Relaxed point defects in Ba2Zn2P3 (C2/m)

Each is one defect in a periodic cell, named by the atoms that it adds and removes. Nearby atoms may have rearranged, and its site needn't be the most stable one. Unless it was free, the lattice is the bulk crystal's, which may come from another functional.

One interstitial H atom (Ba8HP12Zn8), relaxed in r2SCAN+rVV10 with the lattice free:
29
Lattice="0.0088 8.452 0.0093 8.314 -2.1043 0.0466 -1.115 -6.3506 -9.7157" pbc="T T T"
P 5.199 -4.203 -9.22
P 5.194 -0.005 -9.2
Zn -0.678 -2.103 -8.377
Zn -0.668 2.093 -8.365
Ba 2.197 -0.036 -8.151
Zn 5.478 -6.325 -8.126
Ba 2.228 -4.233 -8.133
Zn 5.338 -2.105 -7.942
P -0.716 -4.231 -7.065
P -0.727 -0.008 -7.051
P 3.416 -2.131 -5.985
H 3.419 0.693 -6.047
P 3.41 2.158 -5.9
Ba 5.845 -4.222 -5.325
Ba 5.884 -0.002 -5.306
Ba 1.392 -0.019 -4.345
Ba 1.399 4.267 -4.349
P 3.846 -2.082 -3.768
P 3.805 2.167 -3.692
P 7.97 0.018 -2.643
P 7.968 4.247 -2.636
Zn 1.898 2.124 -1.747
Zn 1.879 6.349 -1.712
Ba 4.991 0.011 -1.624
Ba 5.002 4.261 -1.619
Zn 7.908 -2.092 -1.335
Zn 7.91 2.13 -1.345
P 2.027 0.009 -0.514
P 2.033 4.234 -0.512

One interstitial He atom (Ba20HeP30Zn20), relaxed in r2SCAN+rVV10 with the lattice free:
71
Lattice="-7.1782 0 9.5769 -8.3099 -10.6031 -0.0694 0 -21.2061 0" pbc="T T T"
P -2.037 -21.208 0.481
P -2.037 -16.963 0.481
P -2.047 -12.73 0.459
P -2.038 -8.482 0.466
P -2.047 -4.235 0.459
Zn -7.92 -19.086 1.243
Zn -7.901 -27.57 1.273
Zn -7.909 -23.334 1.259
Zn -7.909 -14.837 1.259
Zn -7.901 -10.601 1.273
Ba -5.014 -25.445 1.565
Ba -5.012 -21.215 1.56
Ba -5.012 -16.956 1.56
Ba -5.014 -12.726 1.565
Ba -5.011 -8.482 1.562
Zn -1.906 -19.086 1.748
Zn -1.906 -14.843 1.732
Zn -1.91 -10.613 1.718
Zn -1.91 -6.352 1.718
Zn -1.906 -2.122 1.732
P -7.978 -21.223 2.543
P -7.978 -16.948 2.543
P -7.969 -25.446 2.567
P -7.969 -12.725 2.567
P -7.96 -8.482 2.571
P -3.785 -19.086 3.665
P -3.808 -14.84 3.683
P -3.813 -10.603 3.678
P -3.813 -6.362 3.678
P -3.808 -2.125 3.683
He -6.796 -19.086 4.06
Ba -9.7 -27.566 4.249
Ba -9.72 -19.086 4.237
Ba -9.7 -10.605 4.249
Ba -9.7 -23.323 4.25
Ba -9.7 -14.848 4.25
Ba -5.772 -12.723 5.249
Ba -5.774 -8.482 5.244
Ba -5.772 -4.242 5.249
Ba -5.751 -21.225 5.276
Ba -5.751 -16.946 5.276
P -11.664 -29.689 5.809
P -11.662 -25.442 5.816
P -11.668 -21.204 5.812
P -11.668 -16.967 5.812
P -11.662 -12.729 5.816
P -7.512 -23.325 6.931
P -7.512 -14.846 6.931
P -7.513 -10.603 6.925
P -7.513 -6.362 6.925
P -7.518 -19.086 6.971
Zn -13.584 -29.689 7.785
Zn -13.582 -25.44 7.779
Zn -13.581 -21.204 7.767
Zn -13.581 -16.967 7.767
Zn -13.582 -12.731 7.779
Ba -10.469 -23.318 7.934
Ba -10.466 -19.086 7.937
Ba -10.469 -14.853 7.934
Ba -10.468 -10.605 7.93
Ba -10.468 -6.36 7.93
Zn -7.583 -21.206 8.245
Zn -7.583 -16.965 8.245
Zn -7.585 -12.724 8.223
Zn -7.584 -8.482 8.218
Zn -7.585 -4.241 8.223
P -13.441 -27.564 9.03
P -13.447 -23.326 9.024
P -13.443 -19.086 9.024
P -13.447 -14.845 9.024
P -13.441 -10.607 9.03

One interstitial Li atom (Ba20LiP30Zn20), relaxed in r2SCAN+rVV10 with the lattice free:
71
Lattice="-7.1542 0 9.5205 -8.294 -10.6671 -0.0779 0 -21.3342 0.0001" pbc="T T T"
P -2.006 -21.333 0.484
P -2.001 -17.065 0.488
P -1.992 -12.788 0.491
P -1.992 -8.545 0.491
P -2.001 -4.267 0.488
Zn -7.871 -27.754 1.259
Zn -7.847 -23.586 1.301
Zn -7.847 -19.08 1.301
Zn -7.871 -14.913 1.259
Zn -7.869 -10.666 1.263
Ba -4.967 -25.61 1.547
Ba -4.967 -17.056 1.547
Ba -4.988 -12.807 1.532
Ba -4.988 -8.525 1.532
Ba -4.963 -21.333 1.559
Zn -1.894 -19.205 1.728
Zn -1.893 -14.941 1.734
Zn -1.893 -6.391 1.734
Zn -1.894 -2.128 1.728
Zn -2.016 -10.666 1.835
P -7.966 -21.333 2.491
P -7.928 -25.632 2.574
P -7.928 -17.034 2.574
P -7.935 -12.795 2.556
P -7.935 -8.538 2.556
P -3.788 -19.203 3.654
P -3.785 -14.928 3.653
P -3.813 -10.666 3.653
P -3.785 -6.405 3.653
P -3.788 -2.129 3.654
Ba -9.682 -27.744 4.22
Ba -9.661 -23.485 4.237
Ba -9.661 -19.182 4.237
Ba -9.682 -14.923 4.22
Ba -9.671 -10.666 4.222
Ba -5.739 -21.333 5.215
Ba -5.727 -17.077 5.218
Ba -5.748 -12.817 5.201
Ba -5.748 -8.515 5.201
Ba -5.727 -4.256 5.218
P -11.621 -29.871 5.784
P -11.624 -25.595 5.785
P -11.596 -21.333 5.784
P -11.624 -17.072 5.785
P -11.621 -12.796 5.784
P -7.475 -23.462 6.882
P -7.475 -19.205 6.882
P -7.482 -14.965 6.864
P -7.443 -10.666 6.946
P -7.482 -6.367 6.864
Zn -13.394 -21.333 7.602
Zn -13.515 -29.872 7.71
Zn -13.516 -25.608 7.704
Zn -13.516 -17.058 7.704
Zn -13.515 -12.795 7.71
Ba -10.421 -23.475 7.905
Ba -10.421 -19.192 7.905
Ba -10.443 -14.943 7.891
Ba -10.446 -10.666 7.878
Ba -10.443 -6.389 7.891
Zn -7.562 -12.919 8.137
Zn -7.562 -8.413 8.137
Zn -7.541 -21.333 8.175
Zn -7.538 -17.086 8.179
Zn -7.538 -4.246 8.179
P -13.418 -23.455 8.947
P -13.418 -19.212 8.947
P -13.408 -27.733 8.95
P -13.408 -14.934 8.95
P -13.404 -10.666 8.954
Li -15.429 -21.333 9.44

One interstitial F atom (Ba20FP30Zn20), relaxed in r2SCAN+rVV10 with the lattice free:
71
Lattice="-7.3347 -0.0002 9.7557 -8.4003 -10.5228 -0.0036 0.0003 -21.0456 0.0002" pbc="T T T"
P -2.084 -21.065 0.459
P -2.084 -16.813 0.459
P -2.061 -12.621 0.462
P -1.835 -8.416 0.523
P -2.061 -4.213 0.463
Zn -8.044 -27.329 1.399
Zn -7.949 -23.151 1.423
Zn -7.914 -18.938 1.389
Zn -7.95 -14.728 1.422
Zn -8.044 -10.55 1.399
Ba -5.052 -21.05 1.598
Ba -5.052 -16.828 1.598
Zn -1.628 -10.546 1.566
Ba -4.999 -8.416 1.56
Zn -1.633 -6.288 1.571
Ba -5.071 -25.289 1.652
Ba -5.071 -12.589 1.652
Zn -1.932 -18.939 1.759
Zn -1.9 -14.72 1.756
Zn -1.9 -2.113 1.756
P -8.062 -25.221 2.712
P -8.062 -12.657 2.712
P -8.057 -8.416 2.652
P -7.967 -21.051 2.752
P -7.968 -16.827 2.753
P -3.791 -18.939 3.625
P -3.818 -14.741 3.7
P -3.818 -2.091 3.7
P -3.945 -10.535 3.863
P -3.943 -6.297 3.861
Ba -9.899 -18.94 4.335
Ba -9.771 -27.348 4.365
Ba -9.851 -23.097 4.373
Ba -9.85 -14.781 4.373
Ba -9.771 -10.53 4.365
Ba -5.951 -8.416 5.335
Ba -5.809 -21.032 5.423
Ba -5.81 -16.846 5.423
Ba -5.887 -12.688 5.403
Ba -5.887 -4.145 5.403
P -11.781 -29.462 5.771
P -11.783 -25.243 5.859
P -11.784 -12.635 5.859
P -11.918 -21.038 6.034
P -11.917 -16.841 6.033
P -7.77 -23.149 7.037
P -7.742 -18.939 7.029
P -7.77 -14.73 7.037
P -7.672 -10.528 7.065
P -7.672 -6.305 7.065
Zn -13.843 -21.024 7.996
Zn -13.845 -16.854 7.997
Ba -10.732 -23.202 8.126
Ba -10.691 -18.939 8.137
Ba -10.732 -14.677 8.126
Ba -10.698 -10.494 8.085
Ba -10.698 -6.339 8.084
Zn -14.179 -29.462 8.343
Zn -14.191 -25.232 8.304
Zn -14.192 -12.647 8.304
Zn -7.867 -21.059 8.357
Zn -7.868 -16.82 8.356
Zn -7.796 -12.593 8.379
Zn -7.706 -8.416 8.36
Zn -7.796 -4.24 8.379
F -11.778 -8.416 8.798
P -13.714 -23.133 9.313
P -13.641 -18.939 9.287
P -13.714 -14.746 9.313
P -13.794 -27.305 9.351
P -13.795 -10.574 9.35

One interstitial C atom (Ba20CP30Zn20), relaxed in r2SCAN+rVV10 with the lattice free:
71
Lattice="-7.3616 -0.0001 9.8947 -8.3484 -10.5067 0.0585 0.0001 -21.0133 -0.0002" pbc="T T T"
P -2.051 -12.592 0.437
P -2.056 -8.408 0.396
P -2.051 -4.224 0.437
P -2.053 -21.043 0.468
P -2.053 -16.787 0.468
Zn -7.982 -27.291 1.44
Zn -7.982 -10.539 1.44
Zn -1.582 -10.487 1.447
Zn -1.582 -6.33 1.447
Zn -7.917 -23.102 1.459
Zn -7.858 -18.915 1.477
Zn -7.917 -14.728 1.459
Ba -5.025 -21.047 1.622
Ba -5.025 -16.783 1.622
Ba -5.014 -25.265 1.73
Zn -1.888 -14.681 1.745
Ba -5.014 -12.565 1.73
Zn -1.888 -2.135 1.745
Zn -1.94 -18.915 1.756
Ba -5.038 -8.408 1.761
P -8.035 -8.408 2.727
P -8.003 -25.14 2.763
P -7.964 -20.982 2.8
P -7.964 -16.848 2.8
P -8.003 -12.689 2.764
P -3.776 -18.915 3.601
P -3.817 -14.737 3.736
P -3.817 -2.08 3.736
P -4.045 -10.519 3.991
P -4.045 -6.297 3.991
Ba -9.613 -27.23 4.394
Ba -9.613 -10.6 4.394
Ba -9.868 -23.034 4.461
Ba -9.956 -18.915 4.485
Ba -9.868 -14.796 4.461
Ba -5.797 -20.94 5.523
Ba -5.797 -16.89 5.523
Ba -5.866 -12.74 5.505
Ba -5.977 -8.408 5.49
Ba -5.866 -4.077 5.505
P -11.436 -29.422 5.772
P -11.683 -25.329 5.953
P -11.683 -12.501 5.953
P -11.924 -21.045 6.224
P -11.925 -16.785 6.224
C -12.514 -29.422 7.014
P -7.762 -23.066 7.165
P -7.843 -18.915 7.154
P -7.762 -14.764 7.165
P -7.725 -10.541 7.167
P -7.725 -6.276 7.167
Ba -10.734 -23.189 8.246
Zn -13.842 -21.03 8.153
Zn -13.842 -16.8 8.153
Ba -10.734 -14.641 8.246
Ba -10.765 -10.467 8.225
Ba -10.765 -6.349 8.225
Zn -13.991 -29.422 8.335
Ba -10.754 -18.915 8.309
Zn -14.169 -25.255 8.541
Zn -7.885 -20.964 8.47
Zn -7.885 -16.866 8.47
Zn -14.169 -12.575 8.541
Zn -7.822 -12.597 8.469
Zn -7.764 -8.408 8.472
Zn -7.822 -4.219 8.469
P -13.698 -23.122 9.496
P -13.723 -18.915 9.453
P -13.698 -14.708 9.496
P -13.715 -27.327 9.584
P -13.715 -10.503 9.585
